Relaxed point defects in InAl3N4 (P-43m)

Each is one defect in a periodic cell, named by the atoms that it adds and removes. Nearby atoms may have rearranged, and its site needn't be the most stable one. Unless it was free, the lattice is the bulk crystal's, which may come from another functional.

One N vacancy (Al27In9N35, charge +3), loosely relaxed in r2SCAN:
71
Lattice="0 -4.5233 -9.0466 -9.0466 0 4.5233 -4.5233 9.0466 0" pbc="T T T"
N -3.318 1.242 -7.837
N -5.733 3.318 -7.802
Al -4.461 -2.249 -6.839
Al -2.302 0.062 -6.777
Al -4.523 2.249 -6.779
Al -6.813 4.52 -6.779
N -5.689 -3.323 -5.791
N -7.833 -1.181 -5.785
N -7.837 3.296 -5.751
N -3.294 -1.206 -5.73
N -5.74 1.221 -5.743
N -3.32 3.264 -5.696
N -5.79 5.724 -5.7
Al -6.523 -2.017 -4.839
Al -2.308 -2.254 -4.464
In -9.049 0.018 -4.537
In -4.497 0.043 -4.515
Al -11.295 2.237 -4.527
Al -2.248 2.225 -4.461
Al -6.787 2.264 -4.528
In -9.025 4.512 -4.523
In -4.537 4.515 -4.493
N -5.776 -1.266 -3.335
N -10.309 -1.177 -3.322
N -1.215 -1.217 -3.291
N -7.817 1.194 -3.32
N -3.307 1.212 -3.269
N -10.225 3.256 -3.316
N -5.753 3.295 -3.302
N -7.847 5.727 -3.288
Al -6.799 -0.012 -2.282
Al -2.284 -0.021 -2.26
Al -6.781 4.516 -2.256
Al -9.057 6.757 -2.273
Al -4.529 6.763 -2.274
Al -8.983 2.216 -2.249
Al -4.546 2.26 -2.248
Al -9.365 -2.012 -2.009
Al -11.053 4.207 -2.005
N -7.863 -1.26 -1.255
N -3.328 -1.231 -1.229
N -10.256 1.228 -1.207
N -5.761 1.191 -1.228
N -1.199 1.247 -1.213
N -7.821 3.303 -1.209
N -3.313 3.3 -1.225
N -10.306 5.705 -1.248
N -5.741 5.752 -1.22
In -4.639 8.922 -0.123
In -9.044 0.029 0.043
In -4.532 -0.006 -0.007
Al -6.767 2.259 -0.002
Al -2.283 2.274 -0.013
In -9.006 4.516 0.036
In -4.521 4.529 -0.015
Al -11.331 6.758 0
Al -6.803 6.776 -0.028
N -7.81 1.222 1.224
N -3.284 1.207 1.194
N -10.261 3.304 1.225
N -5.727 3.31 1.223
N -12.356 5.738 1.22
N -7.827 5.77 1.209
N -10.281 7.81 1.191
Al -6.762 -0.004 2.23
Al -9.031 2.271 2.242
Al -6.76 4.575 2.213
Al -11.313 4.518 2.266
Al -9.062 6.79 2.255
N -10.271 5.738 3.294
N -12.313 7.843 3.313

One N vacancy (Al27In9N35, charge -3), loosely relaxed in r2SCAN:
71
Lattice="0 -4.5233 -9.0466 -9.0466 0 4.5233 -4.5233 9.0466 0" pbc="T T T"
N -5.728 3.348 -7.86
N -3.332 1.26 -7.826
Al -4.455 -2.228 -6.845
Al -2.312 0.082 -6.756
Al -4.522 2.339 -6.827
Al -6.765 4.538 -6.818
N -5.631 -3.298 -5.889
N -7.797 -1.125 -5.871
N -5.742 1.255 -5.774
N -7.85 3.312 -5.753
N -3.328 -1.172 -5.714
N -3.297 3.185 -5.633
N -5.887 5.757 -5.636
Al -6.791 -2.304 -4.701
In -4.529 4.533 -4.583
Al -2.335 -2.24 -4.456
In -9.035 -0.06 -4.531
In -4.576 0.027 -4.509
Al -11.327 2.296 -4.524
Al -6.798 2.266 -4.545
In -9.112 4.527 -4.522
Al -2.247 2.205 -4.44
In -8.611 -4.075 -4.063
N -5.785 -1.282 -3.35
N -1.234 -1.228 -3.274
N -10.404 -1.094 -3.297
N -7.792 1.172 -3.32
N -10.147 3.156 -3.291
N -5.747 3.3 -3.312
N -7.875 5.722 -3.27
N -3.31 1.168 -3.243
Al -9.242 -2.27 -2.288
Al -6.807 -0.069 -2.29
Al -4.531 2.245 -2.261
Al -11.314 4.331 -2.297
Al -6.788 4.522 -2.264
Al -9.105 6.743 -2.267
Al -2.228 -0.007 -2.189
Al -8.98 2.189 -2.239
Al -4.508 6.815 -2.223
N -7.879 -1.268 -1.247
N -3.34 -1.241 -1.237
N -10.241 1.206 -1.169
N -5.76 1.182 -1.232
N -1.171 1.196 -1.202
N -7.805 3.289 -1.209
N -3.305 3.289 -1.236
N -10.322 5.671 -1.247
N -5.746 5.744 -1.235
In -9.041 -0.044 0.026
In -4.527 -0.015 0.01
Al -2.204 2.238 -0.014
Al -6.767 2.251 0.005
In -9.055 4.506 0.001
In -4.484 4.553 -0.029
Al -11.349 6.734 -0.029
Al -6.75 6.841 -0.018
N -7.811 1.208 1.199
N -3.285 1.225 1.173
N -10.246 3.281 1.245
N -5.708 3.333 1.176
N -12.372 5.721 1.22
N -7.83 5.793 1.161
N -10.297 7.799 1.185
Al -6.762 4.593 2.185
Al -9.06 6.782 2.247
Al -6.809 -0.008 2.29
Al -9.011 2.218 2.303
Al -11.305 4.513 2.257
N -10.263 5.726 3.299
N -12.355 7.835 3.312

One N vacancy (Al27In9N35, charge +1), loosely relaxed in r2SCAN:
71
Lattice="0 -4.5233 -9.0466 -9.0466 0 4.5233 -4.5233 9.0466 0" pbc="T T T"
N -3.313 1.225 -7.835
N -5.696 3.354 -7.847
Al -4.494 -2.257 -6.819
Al -2.289 0.026 -6.782
Al -4.534 2.263 -6.798
Al -6.789 4.511 -6.8
N -5.711 -3.321 -5.783
N -7.835 -1.193 -5.786
N -7.832 3.296 -5.754
N -3.307 -1.216 -5.735
N -5.742 1.218 -5.748
N -3.317 3.269 -5.707
N -5.78 5.729 -5.714
Al -6.686 -2.17 -4.702
Al -2.285 -2.255 -4.49
In -9.058 0.005 -4.541
In -4.519 0.015 -4.514
Al -2.256 2.233 -4.49
Al -11.319 2.259 -4.536
Al -6.787 2.258 -4.531
In -9.035 4.513 -4.531
In -4.533 4.523 -4.501
In -8.855 -4.333 -4.333
N -5.778 -1.267 -3.331
N -10.302 -1.196 -3.321
N -1.218 -1.222 -3.294
N -7.828 1.198 -3.32
N -3.298 1.196 -3.272
N -10.238 3.265 -3.315
N -5.749 3.294 -3.303
N -7.842 5.731 -3.297
Al -6.802 -0.02 -2.283
Al -9.018 2.232 -2.255
Al -4.535 2.247 -2.257
Al -6.782 4.522 -2.254
Al -9.055 6.766 -2.267
Al -9.221 -2.175 -2.173
Al -2.237 -0.012 -2.223
Al -11.213 4.347 -2.163
Al -4.523 6.812 -2.227
N -7.858 -1.265 -1.26
N -10.306 5.711 -1.251
N -3.323 -1.229 -1.225
N -10.263 1.214 -1.216
N -5.762 1.191 -1.233
N -1.167 1.2 -1.176
N -7.827 3.3 -1.218
N -3.309 3.292 -1.229
N -5.74 5.747 -1.221
In -9.052 -0.007 0.01
In -4.534 -0.009 -0.005
Al -2.265 2.246 -0.02
Al -6.783 2.252 -0.005
In -9.029 4.522 0.01
In -4.521 4.521 -0.015
Al -11.33 6.763 -0.005
Al -6.756 6.817 -0.013
N -7.826 1.209 1.209
N -3.3 1.209 1.202
N -10.265 3.303 1.219
N -5.737 3.302 1.21
N -12.363 5.75 1.23
N -7.821 5.771 1.196
N -10.286 7.811 1.198
Al -6.773 4.55 2.225
Al -9.056 6.786 2.247
Al -6.793 -0.015 2.251
Al -9.052 2.247 2.254
Al -11.316 4.519 2.26
N -10.274 5.743 3.292
N -12.361 7.879 3.352

One N vacancy (Al27In9N35, charge -1), loosely relaxed in r2SCAN:
71
Lattice="0 -4.5233 -9.0466 -9.0466 0 4.5233 -4.5233 9.0466 0" pbc="T T T"
N -5.675 3.373 -7.871
N -3.289 1.206 -7.824
Al -4.466 -2.243 -6.84
Al -2.249 -0.004 -6.777
Al -4.522 2.278 -6.806
Al -6.782 4.507 -6.809
N -7.831 -1.097 -5.878
N -5.645 -3.305 -5.847
N -5.748 1.239 -5.762
N -3.304 -1.2 -5.734
N -7.847 3.301 -5.747
N -5.854 5.722 -5.668
N -3.323 3.164 -5.634
Al -6.796 -2.238 -4.779
Al -2.31 -2.252 -4.476
In -9.041 -0.031 -4.532
In -4.552 0.008 -4.526
Al -2.251 2.19 -4.458
Al -11.315 2.27 -4.514
Al -6.794 2.266 -4.534
In -9.07 4.529 -4.521
In -4.524 4.519 -4.547
In -8.686 -4.181 -4.338
N -5.818 -1.285 -3.375
N -10.242 -1.261 -3.282
N -1.218 -1.224 -3.287
N -7.844 1.217 -3.315
N -3.31 1.165 -3.252
N -10.292 3.318 -3.267
N -5.746 3.3 -3.301
N -7.862 5.733 -3.28
Al -6.812 -0.03 -2.298
Al -4.529 2.244 -2.258
Al -9.047 2.26 -2.251
Al -6.787 4.528 -2.257
Al -9.095 6.764 -2.274
Al -9.111 -2.354 -2.156
Al -2.241 -0.016 -2.208
Al -4.513 6.814 -2.22
Al -11.397 4.424 -2.12
N -7.844 -1.256 -1.246
N -3.339 -1.231 -1.238
N -10.247 1.199 -1.205
N -5.765 1.19 -1.239
N -1.193 1.198 -1.193
N -7.829 3.305 -1.216
N -3.299 3.29 -1.223
N -10.3 5.712 -1.225
N -5.742 5.752 -1.226
In -9.035 -0.023 0.009
In -4.541 -0.014 -0.001
Al -2.236 2.231 -0.019
Al -6.782 2.256 -0.008
In -9.044 4.524 0.013
In -4.502 4.54 -0.026
Al -11.336 6.753 -0.005
Al -6.748 6.851 -0.022
N -7.82 1.21 1.206
N -3.29 1.208 1.181
N -10.26 3.286 1.229
N -5.722 3.321 1.185
N -12.367 5.736 1.237
N -7.821 5.81 1.165
N -10.295 7.81 1.206
Al -6.767 4.598 2.184
Al -6.793 0.001 2.279
Al -9.03 2.24 2.284
Al -11.307 4.514 2.263
Al -9.058 6.785 2.251
N -10.267 5.736 3.311
N -12.347 7.851 3.355

One N vacancy (Al27In9N35, charge +2, atomic moments summing to 0.5 μB), loosely relaxed in r2SCAN:
71
Lattice="0 -4.5233 -9.0466 -9.0466 0 4.5233 -4.5233 9.0466 0" pbc="T T T"
N -3.316 1.234 -7.835
N -5.715 3.337 -7.825
Al -4.478 -2.251 -6.829
Al -2.296 0.044 -6.779
Al -4.53 2.256 -6.789
Al -6.803 4.514 -6.79
N -5.701 -3.323 -5.789
N -7.835 -1.185 -5.788
N -7.835 3.294 -5.753
N -3.3 -1.211 -5.733
N -5.74 1.219 -5.745
N -3.32 3.265 -5.699
N -5.787 5.725 -5.706
Al -6.607 -2.094 -4.772
In -8.983 -4.463 -4.464
Al -2.296 -2.254 -4.477
In -9.054 0.014 -4.54
In -4.507 0.029 -4.515
Al -11.31 2.247 -4.534
Al -2.25 2.229 -4.475
Al -6.787 2.26 -4.529
In -9.031 4.511 -4.527
In -4.535 4.52 -4.494
N -5.777 -1.267 -3.334
N -10.307 -1.185 -3.322
N -1.218 -1.22 -3.293
N -7.823 1.196 -3.32
N -3.299 1.201 -3.27
N -10.231 3.258 -3.317
N -5.752 3.293 -3.302
N -7.846 5.729 -3.294
Al -6.801 -0.016 -2.283
Al -9.001 2.223 -2.251
Al -4.539 2.251 -2.254
Al -6.782 4.519 -2.256
Al -9.056 6.76 -2.27
Al -2.255 -0.018 -2.235
Al -4.528 6.792 -2.246
Al -9.293 -2.098 -2.095
Al -11.134 4.275 -2.086
N -7.862 -1.263 -1.258
N -3.326 -1.232 -1.228
N -10.26 1.221 -1.211
N -5.761 1.19 -1.232
N -1.184 1.225 -1.193
N -7.824 3.3 -1.215
N -3.312 3.296 -1.227
N -10.307 5.707 -1.248
N -5.742 5.748 -1.222
In -9.05 0.01 0.027
In -4.532 -0.009 -0.007
Al -6.776 2.254 -0.005
Al -2.276 2.26 -0.017
In -9.017 4.518 0.022
In -4.521 4.527 -0.016
Al -11.332 6.76 -0.002
Al -6.773 6.802 -0.022
N -7.819 1.214 1.216
N -3.294 1.208 1.198
N -10.263 3.305 1.222
N -5.733 3.305 1.214
N -12.361 5.746 1.227
N -7.821 5.772 1.2
N -10.284 7.809 1.193
Al -6.779 -0.012 2.238
Al -9.043 2.258 2.246
Al -6.764 4.562 2.218
Al -11.316 4.519 2.263
Al -9.058 6.787 2.25
N -10.273 5.74 3.292
N -12.34 7.861 3.332

One N vacancy (Al27In9N35, charge -2, atomic moments summing to 0.5 μB), loosely relaxed in r2SCAN:
71
Lattice="0 -4.5233 -9.0466 -9.0466 0 4.5233 -4.5233 9.0466 0" pbc="T T T"
N -5.718 3.364 -7.861
N -3.318 1.246 -7.826
Al -4.473 -2.237 -6.83
Al -2.294 0.051 -6.768
Al -4.523 2.323 -6.817
Al -6.78 4.526 -6.812
N -7.816 -1.112 -5.881
N -5.661 -3.296 -5.841
N -5.743 1.249 -5.772
N -7.847 3.307 -5.751
N -3.317 -1.187 -5.724
N -5.844 5.75 -5.675
N -3.308 3.175 -5.621
Al -6.82 -2.251 -4.711
In -4.527 4.528 -4.559
Al -2.311 -2.245 -4.475
In -9.041 -0.044 -4.538
In -4.56 0.022 -4.516
Al -11.316 2.285 -4.519
Al -6.795 2.263 -4.54
In -9.084 4.526 -4.521
Al -2.247 2.195 -4.441
In -8.625 -4.166 -4.163
N -5.792 -1.281 -3.359
N -1.223 -1.227 -3.279
N -10.357 -1.149 -3.302
N -7.807 1.183 -3.318
N -10.182 3.208 -3.287
N -5.749 3.3 -3.307
N -7.859 5.729 -3.282
N -3.305 1.164 -3.24
Al -9.186 -2.268 -2.269
Al -6.805 -0.056 -2.293
Al -4.532 2.243 -2.261
Al -6.786 4.526 -2.259
Al -9.098 6.749 -2.275
Al -2.23 -0.014 -2.19
Al -8.996 2.212 -2.245
Al -11.345 4.33 -2.239
Al -4.507 6.822 -2.216
N -7.865 -1.271 -1.254
N -10.324 5.676 -1.255
N -3.34 -1.242 -1.239
N -10.243 1.203 -1.185
N -5.764 1.184 -1.234
N -1.173 1.189 -1.176
N -7.811 3.295 -1.21
N -3.309 3.292 -1.234
N -5.742 5.752 -1.228
In -9.036 -0.036 0.018
In -4.53 -0.015 0
Al -2.233 2.24 -0.019
Al -6.774 2.252 0.002
In -9.056 4.51 0.004
In -4.494 4.547 -0.023
Al -11.341 6.74 -0.024
Al -6.753 6.847 -0.017
N -7.817 1.207 1.205
N -3.297 1.22 1.184
N -10.254 3.28 1.244
N -5.716 3.325 1.185
N -12.369 5.735 1.228
N -7.829 5.801 1.16
N -10.296 7.806 1.19
Al -6.766 4.596 2.182
Al -9.059 6.785 2.245
Al -6.798 -0.003 2.28
Al -9.024 2.226 2.299
Al -11.308 4.515 2.259
N -10.268 5.735 3.3
N -12.348 7.858 3.336

One Al vacancy (Al26In9N36, charge -3), loosely relaxed in r2SCAN:
71
Lattice="0 -4.5233 -9.0466 -9.0466 0 4.5233 -4.5233 9.0466 0" pbc="T T T"
N -1.474 -1.08 -7.964
N -3.357 1.286 -7.819
N -5.771 3.324 -7.83
Al -4.486 -2.255 -6.808
Al -6.777 0.001 -6.778
Al -2.292 0.017 -6.803
Al -4.545 2.309 -6.782
Al -6.834 4.528 -6.77
N -5.687 -3.297 -5.799
N -7.808 -1.217 -5.739
N -3.336 -1.185 -5.729
N -5.747 1.238 -5.746
N -7.864 3.253 -5.736
N -3.297 3.312 -5.729
N -6.002 5.62 -5.614
In -4.549 4.625 -4.617
Al -6.741 -2.284 -4.531
Al -2.308 -2.276 -4.516
In -4.531 0.027 -4.521
Al -11.304 2.261 -4.525
Al -6.795 2.269 -4.523
In -9.054 4.521 -4.526
In -9.027 -4.44 -4.44
In -9.065 -0.093 -4.437
N -7.568 -3.453 -3.446
N -5.715 -1.201 -3.311
N -1.241 -1.221 -3.298
N -7.804 1.196 -3.306
N -3.298 1.227 -3.306
N -10.211 3.238 -3.296
N -5.741 3.315 -3.327
N -7.886 5.741 -3.25
Al -2.258 0.004 -2.255
Al -9.022 2.217 -2.26
Al -4.531 2.292 -2.296
Al -11.268 4.506 -2.276
Al -6.786 4.521 -2.279
Al -4.524 6.793 -2.266
Al -6.755 0.001 -2.241
Al -9.081 6.784 -2.239
N -3.339 3.315 -1.279
N -3.318 -1.212 -1.212
N -10.269 1.215 -1.207
N -1.225 1.221 -1.219
N -5.702 1.272 -1.231
N -7.813 3.286 -1.218
N -10.243 5.716 -1.179
N -5.749 5.743 -1.223
N -7.576 -1.079 -1.066
In -9.034 -0.09 -0.069
In -4.576 -0.014 -0.001
Al -6.774 2.248 0.004
Al -11.302 2.266 0.003
Al -2.293 2.282 -0.016
In -9.026 4.5 0.004
In -4.491 4.534 -0.006
Al -11.285 6.794 0.021
Al -6.784 6.797 -0.002
N -7.838 1.219 1.222
N -3.334 1.203 1.175
N -10.255 3.299 1.227
N -5.73 3.32 1.211
N -12.354 5.739 1.219
N -7.815 5.73 1.215
N -10.229 7.803 1.278
Al -6.783 -0.005 2.267
Al -9.036 2.251 2.273
Al -11.31 4.525 2.263
Al -9.048 6.748 2.29
N -10.26 5.717 3.309
N -12.37 7.827 3.303

One Al vacancy (Al26In9N36, charge -2, atomic moments summing to 0.7 μB), relaxed in r2SCAN:
71
Lattice="0 -4.5233 -9.0466 -9.0466 0 4.5233 -4.5233 9.0466 0" pbc="T T T"
N -1.477 -1.089 -7.955
N -3.352 1.272 -7.822
N -5.766 3.324 -7.833
Al -4.498 -2.256 -6.806
Al -6.777 0.002 -6.779
Al -2.306 0.026 -6.781
Al -4.544 2.302 -6.783
Al -6.844 4.517 -6.792
N -5.696 -3.301 -5.79
N -7.81 -1.219 -5.739
N -3.34 -1.187 -5.728
N -5.747 1.239 -5.746
N -7.858 3.265 -5.734
N -3.299 3.314 -5.733
N -6.003 5.631 -5.625
In -4.542 4.615 -4.61
Al -6.732 -2.27 -4.538
Al -2.319 -2.255 -4.506
In -4.532 0.032 -4.518
Al -11.306 2.262 -4.519
Al -6.793 2.27 -4.524
In -9.057 4.521 -4.522
In -9.031 -4.448 -4.45
In -9.054 -0.088 -4.445
N -7.571 -3.447 -3.443
N -5.715 -1.202 -3.312
N -1.235 -1.22 -3.303
N -7.806 1.196 -3.307
N -3.296 1.23 -3.306
N -10.217 3.245 -3.295
N -5.739 3.323 -3.331
N -7.877 5.74 -3.262
Al -6.746 0.007 -2.251
Al -2.258 0.004 -2.258
Al -9.021 2.224 -2.259
Al -4.527 2.293 -2.294
Al -11.259 4.501 -2.264
Al -6.787 4.524 -2.275
Al -4.524 6.793 -2.265
Al -9.074 6.783 -2.241
N -3.335 3.318 -1.267
N -3.314 -1.213 -1.215
N -10.266 1.214 -1.21
N -1.222 1.219 -1.218
N -5.704 1.267 -1.233
N -7.811 3.287 -1.219
N -10.241 5.716 -1.181
N -5.748 5.747 -1.226
N -7.578 -1.087 -1.071
In -9.034 -0.08 -0.063
In -4.574 -0.019 -0.006
Al -6.774 2.248 0.002
Al -11.301 2.268 0.003
Al -2.307 2.261 -0.027
In -9.02 4.502 0.007
In -4.509 4.533 -0.006
Al -11.274 6.781 0.028
Al -6.786 6.793 -0.003
N -7.836 1.212 1.217
N -3.339 1.203 1.178
N -10.254 3.299 1.227
N -5.736 3.315 1.213
N -12.353 5.738 1.219
N -7.816 5.734 1.22
N -10.233 7.803 1.277
Al -6.783 -0.006 2.268
Al -9.037 2.251 2.27
Al -11.308 4.522 2.263
Al -9.045 6.749 2.292
N -10.26 5.713 3.32
N -12.366 7.83 3.31

One In vacancy (Al27In8N36, charge -3), relaxed in r2SCAN:
71
Lattice="0 -4.5233 -9.0466 -9.0466 0 4.5233 -4.5233 9.0466 0" pbc="T T T"
N -3.297 1.21 -7.822
N -5.76 3.283 -7.811
Al -4.522 -2.273 -6.786
Al -2.26 -0.006 -6.792
Al -4.544 2.317 -6.847
Al -6.725 4.499 -6.846
N -5.739 -3.301 -5.75
N -7.818 -1.223 -5.749
N -3.306 -1.221 -5.74
N -5.74 1.209 -5.743
N -7.834 3.304 -5.735
N -3.298 3.292 -5.742
N -5.749 5.742 -5.74
Al -6.844 -2.326 -4.502
Al -2.254 -2.267 -4.525
In -9.051 -0.024 -4.53
In -4.529 0 -4.52
Al -11.366 2.315 -4.547
Al -6.784 2.256 -4.538
Al -2.262 2.261 -4.521
In -9.065 4.516 -4.534
In -4.519 4.522 -4.543
N -7.813 -3.294 -3.29
N -10.269 -1.222 -3.296
N -5.735 -1.222 -3.306
N -1.226 -1.232 -3.308
N -7.829 1.21 -3.306
N -3.308 1.212 -3.313
N -10.262 3.293 -3.298
N -5.743 3.299 -3.309
N -7.833 5.731 -3.312
Al -9.025 -2.328 -2.322
Al -6.782 -0.018 -2.263
Al -9.054 2.259 -2.267
Al -4.509 2.257 -2.263
Al -11.367 4.541 -2.321
Al -6.78 4.527 -2.261
Al -9.048 6.781 -2.26
Al -2.2 0.016 -2.202
Al -4.499 6.84 -2.204
N -7.831 -1.215 -1.212
N -3.306 -1.229 -1.229
N -10.261 1.21 -1.216
N -5.738 1.217 -1.22
N -1.236 1.233 -1.237
N -7.824 3.296 -1.224
N -3.311 3.307 -1.215
N -10.258 5.735 -1.217
N -5.747 5.735 -1.227
In -9.046 -0.015 0.018
In -4.506 -0.009 0.002
Al -2.2 2.197 -0.021
Al -6.785 2.255 0.007
In -9.049 4.519 0.001
In -4.515 4.535 -0.004
Al -11.307 6.78 -0.001
Al -6.724 6.841 0.019
N -7.821 1.219 1.212
N -3.309 1.222 1.221
N -10.262 3.301 1.213
N -5.736 3.303 1.215
N -12.356 5.729 1.207
N -7.831 5.731 1.212
N -10.256 7.827 1.211
Al -6.843 -0.028 2.32
Al -9.067 2.196 2.319
Al -11.307 4.519 2.261
Al -6.788 4.522 2.261
Al -9.045 6.78 2.259
N -10.256 5.73 3.307
N -12.333 7.806 3.288

One In vacancy (Al27In8N36, charge -2, atomic moments summing to 0.7 μB), loosely relaxed in r2SCAN:
71
Lattice="0 -4.5233 -9.0466 -9.0466 0 4.5233 -4.5233 9.0466 0" pbc="T T T"
N -3.299 1.206 -7.822
N -5.743 3.279 -7.811
Al -4.521 -2.271 -6.788
Al -2.262 -0.005 -6.787
Al -4.531 2.299 -6.831
Al -6.728 4.506 -6.838
N -5.742 -3.303 -5.751
N -7.821 -1.21 -5.749
N -3.307 -1.222 -5.739
N -5.733 1.211 -5.739
N -7.826 3.303 -5.744
N -3.3 3.289 -5.735
N -5.751 5.739 -5.737
Al -6.836 -2.309 -4.525
Al -2.26 -2.27 -4.525
In -9.054 -0.01 -4.528
In -4.526 -0.005 -4.515
Al -11.363 2.304 -4.531
Al -6.781 2.257 -4.535
In -9.057 4.515 -4.536
In -4.521 4.52 -4.537
N -7.825 -3.285 -3.289
N -10.268 -1.216 -3.296
N -5.746 -1.23 -3.306
N -1.224 -1.235 -3.31
N -7.829 1.214 -3.305
N -3.295 1.204 -3.299
N -10.265 3.296 -3.303
N -5.739 3.295 -3.305
N -7.834 5.73 -3.31
Al -9.049 -2.307 -2.3
Al -6.787 -0.014 -2.262
Al -9.054 2.26 -2.266
Al -4.508 2.253 -2.26
Al -11.363 4.52 -2.309
Al -6.782 4.521 -2.262
Al -9.049 6.779 -2.26
Al -2.203 -0.004 -2.211
Al -4.518 6.818 -2.221
N -7.832 -1.224 -1.217
N -3.305 -1.229 -1.224
N -10.262 1.211 -1.216
N -5.738 1.214 -1.221
N -1.22 1.24 -1.243
N -7.828 3.299 -1.222
N -3.296 3.297 -1.216
N -10.272 5.734 -1.227
N -5.745 5.727 -1.227
In -9.047 -0.015 0.009
In -4.513 -0.012 0.004
Al -2.204 2.211 -0.005
Al -11.304 2.259 0.006
Al -6.785 2.256 0.002
In -9.052 4.528 -0.002
In -4.511 4.526 -0.004
Al -11.312 6.777 0
Al -6.727 6.83 0.008
N -7.825 1.22 1.206
N -3.304 1.217 1.218
N -10.257 3.302 1.218
N -5.738 3.303 1.213
N -12.357 5.73 1.215
N -7.825 5.742 1.208
N -10.27 7.828 1.218
Al -6.837 -0.009 2.304
Al -9.046 2.222 2.299
Al -11.302 4.521 2.262
Al -6.781 4.528 2.26
Al -9.046 6.784 2.256
N -10.265 5.745 3.308
N -12.342 7.801 3.277

One interstitial N atom (Al27In9N37, charge +1), loosely relaxed in r2SCAN:
73
Lattice="0 -4.5233 -9.0466 -9.0466 0 4.5233 -4.5233 9.0466 0" pbc="T T T"
N -3.297 1.259 -7.818
N -5.722 3.329 -7.796
Al -4.45 -2.231 -6.816
Al -2.269 0.053 -6.758
Al -4.505 2.265 -6.754
Al -6.794 4.547 -6.753
N -5.663 -3.299 -5.8
N -7.804 -1.11 -5.85
N -3.301 -1.177 -5.709
N -5.735 1.243 -5.738
N -7.828 3.311 -5.73
N -5.81 5.773 -5.683
N -3.298 3.202 -5.628
Al -6.614 -2.07 -4.799
Al -2.284 -2.233 -4.472
In -9.034 -0.014 -4.518
In -4.505 0.062 -4.503
Al -11.269 2.251 -4.515
Al -6.78 2.272 -4.512
In -9.03 4.536 -4.502
In -4.53 4.537 -4.529
Al -2.235 2.221 -4.442
N -7.904 -2.676 -3.613
N -10.322 -1.161 -3.283
N -5.74 -1.227 -3.323
N -1.204 -1.201 -3.268
N -7.802 1.195 -3.305
N -10.195 3.246 -3.294
N -5.736 3.31 -3.29
N -7.832 5.748 -3.272
N -3.292 1.207 -3.239
N -12.468 5.412 -2.721
Al -9.048 6.772 -2.255
Al -4.501 6.786 -2.263
Al -9.157 -2.164 -2.161
Al -6.784 -0.005 -2.248
Al -2.256 -0.002 -2.231
Al -8.978 2.225 -2.237
Al -4.524 2.274 -2.239
Al -6.766 4.533 -2.248
Al -11.159 4.25 -2.076
N -7.828 -1.205 -1.188
N -3.308 -1.213 -1.214
N -10.236 1.232 -1.183
N -5.736 1.217 -1.209
N -1.177 1.254 -1.199
N -7.8 3.311 -1.197
N -3.291 3.316 -1.22
N -10.271 5.706 -1.217
N -5.72 5.769 -1.211
In -4.559 8.984 -0.055
In -9.024 0.018 0.045
In -4.517 0.007 0.01
Al -6.75 2.274 0.017
Al -2.256 2.295 0.01
In -9.006 4.522 0.038
In -4.489 4.551 -0.006
Al -11.312 6.779 0.009
Al -6.78 6.806 -0.012
N -7.795 1.237 1.241
N -3.272 1.224 1.204
N -10.247 3.31 1.237
N -5.699 3.334 1.219
N -12.346 5.743 1.222
N -7.812 5.797 1.196
N -10.257 7.821 1.215
Al -6.744 0.01 2.246
Al -6.75 4.6 2.208
Al -9.009 2.297 2.253
Al -11.294 4.531 2.266
Al -9.04 6.796 2.268
N -10.251 5.744 3.305
N -12.301 7.853 3.324

One interstitial N atom (Al27In9N37, charge +3), loosely relaxed in r2SCAN:
73
Lattice="0 -4.5233 -9.0466 -9.0466 0 4.5233 -4.5233 9.0466 0" pbc="T T T"
N -3.306 1.243 -7.849
N -5.739 3.292 -7.805
Al -4.438 -2.255 -6.859
Al -2.291 0.067 -6.787
Al -4.5 2.251 -6.793
Al -6.805 4.516 -6.783
N -5.647 -3.336 -5.823
N -7.792 -1.198 -5.78
N -5.725 1.222 -5.758
N -7.816 3.281 -5.758
N -3.286 -1.211 -5.742
N -3.284 3.272 -5.72
N -5.806 5.729 -5.688
Al -6.484 -2.053 -4.841
Al -2.301 -2.259 -4.467
In -9.027 -0.002 -4.542
In -4.476 0.05 -4.547
Al -11.276 2.225 -4.543
Al -2.236 2.232 -4.481
Al -6.771 2.253 -4.533
In -9.004 4.498 -4.538
In -4.52 4.511 -4.523
N -7.159 -3.384 -3.373
N -10.323 -1.155 -3.323
N -5.73 -1.249 -3.332
N -1.208 -1.22 -3.295
N -7.791 1.176 -3.325
N -3.302 1.22 -3.288
N -10.176 3.219 -3.329
N -5.736 3.293 -3.319
N -7.838 5.721 -3.289
N -8.293 -3.19 -3.202
Al -6.78 -0.011 -2.266
Al -2.281 -0.007 -2.287
Al -8.959 2.191 -2.259
Al -4.531 2.267 -2.257
Al -6.762 4.51 -2.266
Al -4.504 6.742 -2.302
Al -9.006 6.769 -2.262
Al -9.364 -2.039 -2.043
Al -11.015 4.203 -2.048
N -7.862 -1.251 -1.245
N -3.289 -1.224 -1.228
N -10.244 1.222 -1.211
N -5.734 1.193 -1.236
N -1.204 1.253 -1.242
N -7.799 3.287 -1.225
N -3.296 3.305 -1.238
N -10.258 5.707 -1.237
N -5.726 5.749 -1.232
In -4.706 8.845 -0.209
In -9.034 0.026 0.04
In -4.516 -0.011 -0.014
Al -6.742 2.25 -0.01
Al -2.275 2.28 -0.022
In -8.98 4.484 0.035
In -4.504 4.529 -0.024
Al -11.314 6.77 0
Al -6.798 6.753 -0.024
N -7.791 1.219 1.215
N -3.264 1.202 1.179
N -10.241 3.293 1.221
N -5.708 3.305 1.207
N -12.337 5.725 1.194
N -7.815 5.749 1.206
N -10.256 7.805 1.187
Al -6.747 -0.013 2.215
Al -9.002 2.262 2.241
Al -6.741 4.556 2.213
Al -9.045 6.781 2.249
Al -11.298 4.516 2.251
N -10.247 5.723 3.283
N -12.3 7.822 3.287
